Relaxed structures from a DFT study of the etch step (*O)3Si(SH) + HCl(g) → (*O)3SiCl + H2S(g) (HCl replacing SH) on α-cristobalite SiO2(101) with 4.9 single silanols per nm²

They can include metastable forms, forms that only their symmetry keeps from distorting, and reference structures, such as a clean host or a free molecule. Many lattices were held, and may come from another functional. Learned potentials proposed many of the starting structures, and made any amorphous part.

A slab (1 Cl, 15 H, 63 O and 32 Si atoms), relaxed in r2SCAN+rVV10 with the first 40 atoms held:
111
Lattice="12.8567 0 0 -2.0524 12.6918 0 0 0 25" pbc="T T F"
H 7.08 2.814 6
H 3.353 5.987 6
H -0.375 9.16 6
H 8.755 12.333 6
H 1.73 0.184 6.474
H 10.859 3.357 6.474
H 7.132 6.53 6.474
H 3.405 9.703 6.474
O 5.86 1.102 7.332
O 2.133 4.275 7.332
O 11.262 7.448 7.332
O 7.535 10.621 7.332
Si 6.589 2.542 7.355
Si 2.862 5.715 7.355
Si -0.866 8.888 7.355
Si 8.264 12.061 7.355
Si 2.254 0.295 7.843
O 9.267 0.518 7.774
Si 11.383 3.467 7.843
O 5.539 3.691 7.774
Si 7.656 6.64 7.843
O 1.812 6.864 7.774
Si 3.929 9.813 7.843
O 10.941 10.037 7.774
O 0 2.816 7.898
O 9.129 5.989 7.898
O 5.402 9.162 7.898
O 1.675 12.335 7.898
Si 5.232 0.017 8.345
O 2.383 1.84 8.29
Si 1.505 3.19 8.345
O 11.512 5.013 8.29
Si 10.634 6.363 8.345
O 7.785 8.186 8.29
Si 6.907 9.536 8.345
O 4.058 11.358 8.29
O 7.806 2.577 8.414
O 4.078 5.75 8.414
O 0.351 8.923 8.414
O 9.481 12.096 8.414
Si 9.108 1.723 8.849
Si 5.373 4.89 8.849
O 10.41 2.677 8.866
O 6.68 5.842 8.868
Si 1.652 8.066 8.853
O 2.955 9.022 8.866
Si 10.779 11.238 8.853
O -0.772 12.191 8.867
O 5.277 0.648 9.829
O 1.537 3.84 9.818
O 10.677 6.977 9.836
O 6.908 10.159 9.837
O 5.132 4.287 10.327
O 8.927 1.168 10.357
O 1.462 7.499 10.352
O 10.564 10.677 10.353
O 0.126 2.135 11.216
O 1.792 11.639 11.223
Si 4.609 0.371 11.266
Si 0.885 3.568 11.264
O 9.188 5.353 11.268
Si 10.031 6.74 11.292
O 5.532 8.475 11.316
Si 6.298 9.898 11.307
O 3.575 1.559 11.609
O -0.15 4.751 11.621
O 9.034 7.967 11.616
O 5.275 11.104 11.674
Si 5.655 4.46 11.847
Si 9.429 1.381 11.882
Si 1.96 7.676 11.885
Si 11.083 10.863 11.877
O 7.129 3.811 11.987
O -0.3 10.231 12.039
O 10.896 0.761 12.114
O 3.429 7.045 12.084
O 5.801 6.017 12.24
O 9.524 2.937 12.311
Si 8.631 4.285 12.342
O 2.082 9.238 12.297
Si 1.233 10.607 12.349
O -1.642 12.424 12.281
O 5.77 0.39 12.401
Si 12.447 1.119 12.367
O 2.058 3.581 12.377
O 11.181 6.715 12.424
Si 4.971 7.397 12.401
O 7.484 9.947 12.401
Si 3.353 2.692 12.749
O 8.376 0.595 12.83
O 4.644 3.665 12.832
Si -0.336 5.87 12.787
O 0.908 6.902 12.828
Si 8.797 9.077 12.772
Si 5.072 12.281 12.758
O 10.063 10.082 12.856
O -0.214 1.833 13.82
O 8.741 5.036 13.787
O 1.378 11.332 13.806
O 5.11 7.981 13.903
H 0.69 1.836 14.169
O 2.994 1.967 14.163
H -0.545 4.202 14.249
O -0.49 5.164 14.233
H 5.998 8.172 14.232
O 8.465 8.352 14.187
H 3.298 1.058 14.277
H 8.823 7.466 14.316
H 2.156 11.091 14.323
H 8.692 4.502 14.584
Cl 4.818 11.476 14.613
